Relaxed structures: Pm-3m Rb3AuO(100) on I-4 Cu2ZnSnS4(100)

2 cells of Rb3AuO(100) on 1 of Cu2ZnSnS4(100), with [001] along [010]; the film is strained by −1.2% and −1.4% in the plane and +0.6% along its normal. The learned potential PET-MAD placed the film on the substrate, for up to three pairs of terminations. DFT then relaxed up to 6 Å on each side of the interface, with the rest of the substrate held and the rest of the film rigid, and the same atoms of each slab alone.

The interface (10 Au, 18 Cu, 10 O, 30 Rb, 36 S, 9 Sn and 9 Zn atoms), relaxed in r2SCAN+rVV10:
122
Lattice="5.3958 0 0 0 10.7689 0 0 0 67.2" pbc="T T F"
S 1.843 4.797 7.561
S 3.369 6.274 7.664
Sn 2.123 8.341 8.775
Zn 5.387 5.524 8.95
Cu 2.264 3.329 9.15
Cu 0.347 10.395 9.54
S 1.499 1.409 10.083
S 4.068 4.079 10.236
S 4.008 9.297 10.248
S 1.252 6.74 10.459
Zn 2.773 10.751 11.546
Sn 0.036 2.68 11.638
Cu 2.706 5.37 11.554
Cu 5.345 8.118 11.701
S 4.066 6.667 12.905
S 1.294 9.521 12.916
S 4.011 1.289 13.031
S 1.458 4.083 13.014
Cu 0 0 14.311
Cu 2.698 2.692 14.311
Zn 0 5.385 14.311
Sn 2.698 8.077 14.311
S 1.393 1.3 15.581
S 3.968 4.085 15.616
S 1.305 6.684 15.738
S 4.125 9.469 15.704
Zn 2.698 0 17.009
Sn 0 2.692 17.009
Cu 2.698 5.385 17.009
Cu 0 8.077 17.009
S 4.091 6.684 18.279
S 1.27 9.469 18.314
S 4.003 1.3 18.436
S 1.428 4.085 18.401
Cu 0 0 19.707
Cu 2.698 2.692 19.707
Zn 0 5.385 19.707
Sn 2.698 8.077 19.707
S 1.393 1.3 20.977
S 3.968 4.085 21.012
S 1.305 6.684 21.134
S 4.125 9.469 21.099
Zn 2.698 0 22.404
Sn 0 2.692 22.404
Cu 2.698 5.385 22.404
Cu 0 8.077 22.404
S 4.091 6.684 23.675
S 1.27 9.469 23.71
S 4.003 1.3 23.832
S 1.428 4.085 23.797
Cu 0 0 25.102
Cu 2.698 2.692 25.102
Zn 0 5.385 25.102
Sn 2.698 8.077 25.102
S 1.38 1.306 26.342
S 3.958 4.12 26.433
S 1.329 6.658 26.542
S 4.151 9.443 26.486
Zn 2.704 10.766 27.725
Sn 0.069 2.775 27.803
Cu 5.308 7.955 27.803
Cu 2.802 5.478 27.906
S 1.387 9.286 28.978
S 3.84 1.448 29.187
S 1.413 4.232 29.237
S 4.12 6.734 29.313
Cu 5.26 10.67 29.42
Cu 3.184 3.556 30.308
Zn 5.314 5.258 30.85
Sn 2.597 8.032 30.754
O 2.922 9.511 31.953
Rb 1.951 1.406 32.134
S 4.425 3.6 32.095
S 1.287 6.595 32.12
Rb 5.383 9.424 32.764
Rb 2.368 4.554 34.582
Au 5.166 1.166 34.978
Rb 2.56 9.082 34.975
Au 5.157 6.919 35.367
Rb 2.448 1.409 37.312
Rb 5.131 3.988 37.32
O 2.432 4.115 37.382
O 2.49 9.478 37.545
Rb 5.184 9.542 37.698
Rb 2.467 6.76 37.781
Au 5.157 1.396 40.249
Rb 2.459 4.088 40.249
Au 5.157 6.781 40.249
Rb 2.459 9.473 40.249
Rb 2.459 1.396 42.998
O 2.459 4.088 42.998
Rb 5.157 4.088 42.998
Rb 2.459 6.781 42.998
O 2.459 9.473 42.998
Rb 5.157 9.473 42.998
Au 5.157 1.396 45.747
Rb 2.459 4.088 45.747
Au 5.157 6.781 45.747
Rb 2.459 9.473 45.747
Rb 2.459 1.396 48.495
O 2.459 4.088 48.495
Rb 5.157 4.088 48.495
Rb 2.459 6.781 48.495
O 2.459 9.473 48.495
Rb 5.157 9.473 48.495
Au 5.157 1.396 51.244
Rb 2.459 4.088 51.244
Au 5.157 6.781 51.244
Rb 2.459 9.473 51.244
Rb 2.466 1.407 53.721
Rb 5.16 9.396 53.87
O 2.461 4.088 53.973
Rb 5.16 4.183 54.055
O 2.461 9.488 54.086
Rb 2.463 6.766 54.163
Au 5.143 1.281 56.3
Rb 2.453 9.707 56.646
Rb 2.447 3.564 56.718
Au 5.149 6.938 56.718
Rb 2.472 6.564 59.172
O 2.447 4.137 59.31
Rb 5.157 3.328 59.632

The strained slab of Pm-3m Rb3AuO(100) alone (10 Au, 10 O and 30 Rb atoms), relaxed in r2SCAN+rVV10:
50
Lattice="5.3958 0 0 0 10.7689 0 0 0 40.96" pbc="T T F"
Rb 5.151 8.831 6.643
O 2.452 9.607 6.964
Rb 2.462 1.249 7.095
Au 5.157 1.605 9.51
Rb 2.443 8.903 9.484
Rb 2.45 4.346 9.599
Au 5.145 6.67 9.91
Rb 2.46 1.377 11.991
Rb 5.153 9.579 12.139
O 2.454 4.108 12.158
O 2.457 9.48 12.252
Rb 5.151 4.021 12.353
Rb 2.448 6.802 12.489
Au 5.15 1.393 14.977
Rb 2.452 4.085 14.977
Au 5.15 6.777 14.977
Rb 2.452 9.469 14.977
Rb 2.452 1.393 17.726
O 2.452 4.085 17.726
Rb 5.15 4.085 17.726
Rb 2.452 6.777 17.726
O 2.452 9.469 17.726
Rb 5.15 9.469 17.726
Au 5.15 1.393 20.474
Rb 2.452 4.085 20.474
Au 5.15 6.777 20.474
Rb 2.452 9.469 20.474
Rb 2.452 1.393 23.223
O 2.452 4.085 23.223
Rb 5.15 4.085 23.223
Rb 2.452 6.777 23.223
O 2.452 9.469 23.223
Rb 5.15 9.469 23.223
Au 5.15 1.393 25.972
Rb 2.452 4.085 25.972
Au 5.15 6.777 25.972
Rb 2.452 9.469 25.972
Rb 2.458 1.403 28.448
Rb 5.153 9.392 28.598
O 2.453 4.084 28.701
Rb 5.153 4.18 28.782
O 2.453 9.484 28.814
Rb 2.456 6.762 28.89
Au 5.136 1.277 31.028
Rb 2.44 3.561 31.445
Au 5.142 6.934 31.446
Rb 2.446 9.703 31.374
Rb 2.465 6.56 33.9
O 2.44 4.133 34.038
Rb 5.15 3.324 34.359

The interface (10 Au, 18 Cu, 10 O, 30 Rb, 36 S, 9 Sn and 9 Zn atoms), relaxed in r2SCAN+rVV10:
122
Lattice="5.3958 0 0 0 10.7689 0 0 0 67.2" pbc="T T F"
S 1.429 9.623 7.213
S 3.938 6.584 7.278
Sn 2.661 8.156 8.527
Cu 0.255 10.191 8.919
Zn 5.148 5.97 8.977
Cu 2.686 2.675 9.745
S 1.24 1.166 10.071
S 4.138 4.163 10.123
S 1.423 6.748 10.221
S 4.058 9.38 10.201
Cu 2.729 5.372 11.498
Cu 0.019 8.05 11.482
Zn 2.709 10.719 11.495
Sn 0.029 2.676 11.586
S 4.102 6.687 12.798
S 1.262 9.462 12.836
S 1.463 4.11 12.932
S 3.975 1.28 12.96
Cu 0 0 14.224
Cu 2.698 2.692 14.224
Zn 0 5.385 14.224
Sn 2.698 8.077 14.224
S 1.393 1.3 15.495
S 3.968 4.085 15.529
S 4.125 9.469 15.617
S 1.305 6.684 15.652
Zn 2.698 0 16.922
Sn 0 2.692 16.922
Cu 2.698 5.385 16.922
Cu 0 8.077 16.922
S 4.091 6.684 18.192
S 1.27 9.469 18.227
S 4.003 1.3 18.349
S 1.428 4.085 18.315
Cu 0 0 19.62
Cu 2.698 2.692 19.62
Zn 0 5.385 19.62
Sn 2.698 8.077 19.62
S 1.393 1.3 20.89
S 3.968 4.085 20.925
S 1.305 6.684 21.047
S 4.125 9.469 21.013
Zn 2.698 0 22.318
Sn 0 2.692 22.318
Cu 2.698 5.385 22.318
Cu 0 8.077 22.318
S 4.091 6.684 23.588
S 1.27 9.469 23.623
S 4.003 1.3 23.745
S 1.428 4.085 23.711
Cu 0 0 25.016
Cu 2.698 2.692 25.016
Zn 0 5.385 25.016
Sn 2.698 8.077 25.016
S 1.399 1.277 26.273
S 3.958 4.089 26.289
S 4.129 9.474 26.426
S 1.288 6.706 26.454
Zn 2.722 0.038 27.747
Sn 5.332 2.63 27.669
Cu 2.773 5.459 27.66
Cu 0.012 8.115 27.771
S 1.476 4.033 28.948
S 4.083 6.705 29.017
S 1.356 9.453 29.067
S 3.95 1.38 29.209
Zn 0.405 5.741 30.128
Cu 5.009 10.403 30.055
Sn 2.818 8.152 30.574
Cu 1.011 3.445 30.925
S 1.461 6.682 31.881
S 4.109 9.567 31.948
O 0.835 3.072 32.61
Rb 3.61 4.072 32.687
Rb 1.376 0.524 32.79
Rb 0.784 8.24 34.996
Au 3.753 0.732 35.327
Rb 0.897 3.547 35.264
Au 3.593 5.894 35.666
Rb 0.983 0.534 37.7
O 0.897 8.584 37.677
Rb 3.601 8.745 37.806
O 0.935 3.227 37.918
Rb 3.633 3.167 37.945
Rb 0.921 5.935 38.101
Au 3.615 0.54 40.594
Rb 0.917 3.232 40.594
Au 3.615 5.925 40.594
Rb 0.917 8.617 40.594
Rb 0.917 0.54 43.343
O 0.917 3.232 43.343
Rb 3.615 3.232 43.343
Rb 0.917 5.925 43.343
O 0.917 8.617 43.343
Rb 3.615 8.617 43.343
Au 3.615 0.54 46.092
Rb 0.917 3.232 46.092
Au 3.615 5.925 46.092
Rb 0.917 8.617 46.092
Rb 0.917 0.54 48.84
O 0.917 3.232 48.84
Rb 3.615 3.232 48.84
Rb 0.917 5.925 48.84
O 0.917 8.617 48.84
Rb 3.615 8.617 48.84
Au 3.615 0.54 51.589
Rb 0.917 3.232 51.589
Au 3.615 5.925 51.589
Rb 0.917 8.617 51.589
Rb 0.924 0.529 54.065
Rb 3.619 3.31 54.215
O 0.919 8.617 54.318
O 0.919 3.217 54.431
Rb 3.619 8.522 54.4
Rb 0.922 5.94 54.508
Au 3.601 0.656 56.645
Rb 0.911 2.998 56.991
Au 3.607 5.767 57.063
Rb 0.906 9.141 57.062
Rb 0.93 6.142 59.517
O 0.905 8.568 59.655
Rb 3.616 9.378 59.977

The interface (10 Au, 18 Cu, 10 O, 30 Rb, 36 S, 9 Sn and 9 Zn atoms), relaxed in r2SCAN+rVV10:
122
Lattice="5.3958 0 0 0 10.7689 0 0 0 64.8" pbc="T T F"
S 1.429 9.623 6.619
S 3.938 6.584 6.684
Sn 2.661 8.156 7.933
Cu 0.255 10.191 8.326
Zn 5.148 5.97 8.383
Cu 2.686 2.675 9.151
S 1.24 1.166 9.477
S 4.138 4.163 9.529
S 1.423 6.748 9.627
S 4.058 9.38 9.608
Cu 2.729 5.372 10.904
Cu 0.019 8.05 10.888
Zn 2.709 10.719 10.902
Sn 0.029 2.676 10.992
S 4.102 6.687 12.204
S 1.262 9.462 12.242
S 1.463 4.11 12.338
S 3.975 1.28 12.367
Cu 0 0 13.63
Cu 2.698 2.692 13.63
Zn 0 5.385 13.63
Sn 2.698 8.077 13.63
S 1.393 1.3 14.901
S 3.968 4.085 14.935
S 4.125 9.469 15.023
S 1.305 6.684 15.058
Zn 2.698 0 16.328
Sn 0 2.692 16.328
Cu 2.698 5.385 16.328
Cu 0 8.077 16.328
S 4.091 6.684 17.599
S 1.27 9.469 17.633
S 1.428 4.085 17.721
S 4.003 1.3 17.756
Cu 0 0 19.026
Cu 2.698 2.692 19.026
Zn 0 5.385 19.026
Sn 2.698 8.077 19.026
S 1.393 1.3 20.296
S 3.968 4.085 20.331
S 4.125 9.469 20.419
S 1.305 6.684 20.453
Zn 2.698 0 21.724
Sn 0 2.692 21.724
Cu 2.698 5.385 21.724
Cu 0 8.077 21.724
S 4.091 6.684 22.994
S 1.27 9.469 23.029
S 1.428 4.085 23.117
S 4.003 1.3 23.151
Cu 0 0 24.422
Cu 2.698 2.692 24.422
Zn 0 5.385 24.422
Sn 2.698 8.077 24.422
S 1.395 1.308 25.681
S 3.937 4.094 25.705
S 1.301 6.692 25.842
S 4.112 9.473 25.831
Sn 5.317 2.651 27.082
Cu 2.666 5.365 27.14
Cu 0.024 8.065 27.186
Zn 2.622 10.733 27.153
S 4.055 6.668 28.383
S 1.329 4.092 28.497
S 1.239 9.479 28.493
S 4.092 1.173 28.631
Cu 2.342 2.292 29.248
Zn 0.743 6.342 29.191
Sn 3.219 8.604 29.9
Cu 5.351 10.467 30.132
Rb 4.171 4.234 30.902
S 1.72 6.833 31.14
Au 1.3 1.556 31.386
S 4.273 9.776 32.059
Rb 4.401 7.001 33.419
Rb 4.013 1.815 33.549
Rb 1.554 4.399 33.546
Rb 1.669 9.517 33.51
O 4.266 4.431 33.637
O 4.475 9.934 33.739
Rb 4.31 4.439 36.333
Au 1.613 1.689 36.422
Au 1.639 7.179 36.357
Rb 4.352 9.859 36.413
Rb 4.332 1.756 39.084
Rb 1.634 4.449 39.084
O 4.332 4.449 39.084
Rb 4.332 7.141 39.084
Rb 1.634 9.833 39.084
O 4.332 9.833 39.084
Au 1.634 1.756 41.833
Rb 4.332 4.449 41.833
Au 1.634 7.141 41.833
Rb 4.332 9.833 41.833
Rb 4.332 1.756 44.581
Rb 1.634 4.449 44.581
O 4.332 4.449 44.581
Rb 4.332 7.141 44.581
Rb 1.634 9.833 44.581
O 4.332 9.833 44.581
Au 1.634 1.756 47.33
Rb 4.332 4.449 47.33
Au 1.634 7.141 47.33
Rb 4.332 9.833 47.33
Rb 4.332 1.756 50.079
Rb 1.634 4.449 50.079
O 4.332 4.449 50.079
Rb 4.332 7.141 50.079
Rb 1.634 9.833 50.079
O 4.332 9.833 50.079
Au 1.622 1.671 52.651
Au 1.619 7.206 52.805
Rb 4.324 9.724 52.776
Rb 4.314 4.682 52.857
Rb 4.326 1.865 54.944
Rb 1.629 9.754 55.263
O 4.323 4.435 55.554
O 4.323 10.04 55.693
Rb 4.323 7.108 55.816
Rb 1.63 4.539 56.349
Au 1.617 7.753 58.084
Rb 4.323 9.877 58.24

The strained slab of Pm-3m Rb3AuO(100) alone (10 Au, 10 O and 30 Rb atoms), relaxed in r2SCAN+rVV10:
50
Lattice="5.3958 0 0 0 10.7689 0 0 0 40.32" pbc="T T F"
Rb 4.339 4.503 6.504
Au 1.646 2.375 6.664
Rb 1.649 9.94 8.402
Rb 4.353 1.737 8.924
O 4.341 4.673 9.055
O 4.334 9.847 9.196
Rb 1.645 4.385 9.499
Rb 4.352 7.271 9.805
Au 1.617 1.829 11.932
Rb 4.306 10.088 11.886
Rb 4.33 4.348 11.966
Au 1.642 7.074 12.1
Rb 4.34 1.76 14.66
Rb 1.642 4.452 14.66
O 4.34 4.452 14.66
Rb 4.34 7.144 14.66
Rb 1.642 9.836 14.66
O 4.34 9.836 14.66
Au 1.642 1.76 17.409
Rb 4.34 4.452 17.409
Au 1.642 7.144 17.409
Rb 4.34 9.836 17.409
Rb 4.34 1.76 20.158
Rb 1.642 4.452 20.158
O 4.34 4.452 20.158
Rb 4.34 7.144 20.158
Rb 1.642 9.836 20.158
O 4.34 9.836 20.158
Au 1.642 1.76 22.906
Rb 4.34 4.452 22.906
Au 1.642 7.144 22.906
Rb 4.34 9.836 22.906
Rb 4.34 1.76 25.655
Rb 1.642 4.452 25.655
O 4.34 4.452 25.655
Rb 4.34 7.144 25.655
Rb 1.642 9.836 25.655
O 4.34 9.836 25.655
Au 1.63 1.674 28.228
Rb 4.322 4.685 28.433
Au 1.627 7.209 28.381
Rb 4.332 9.727 28.352
Rb 4.334 1.869 30.52
Rb 1.637 9.757 30.84
O 4.33 4.439 31.13
O 4.331 10.044 31.269
Rb 4.331 7.111 31.392
Rb 1.637 4.542 31.926
Au 1.625 7.756 33.66
Rb 4.331 9.88 33.816
